Relaxed crystal structures

GeO2 (Pnma), relaxed in r2SCAN:
{"group": "Pnma", "cell": {"a": 9.202, "b": 2.866, "c": 4.585}, "sites": [["Ge", "4c", 0.8647, 0.25, 0.9538], ["O", "4c", 0.2267, 0.25, 0.8459], ["O", "4c", 0.032, 0.25, 0.2144]]}

PbO2 (Pnma), relaxed in r2SCAN:
{"group": "Pnma", "cell": {"a": 10.446, "b": 3.392, "c": 4.986}, "sites": [["Pb", "4c", 0.8675, 0.25, 0.9045], ["O", "4c", 0.2427, 0.25, 0.9374], ["O", "4c", 0.0155, 0.25, 0.2273]]}
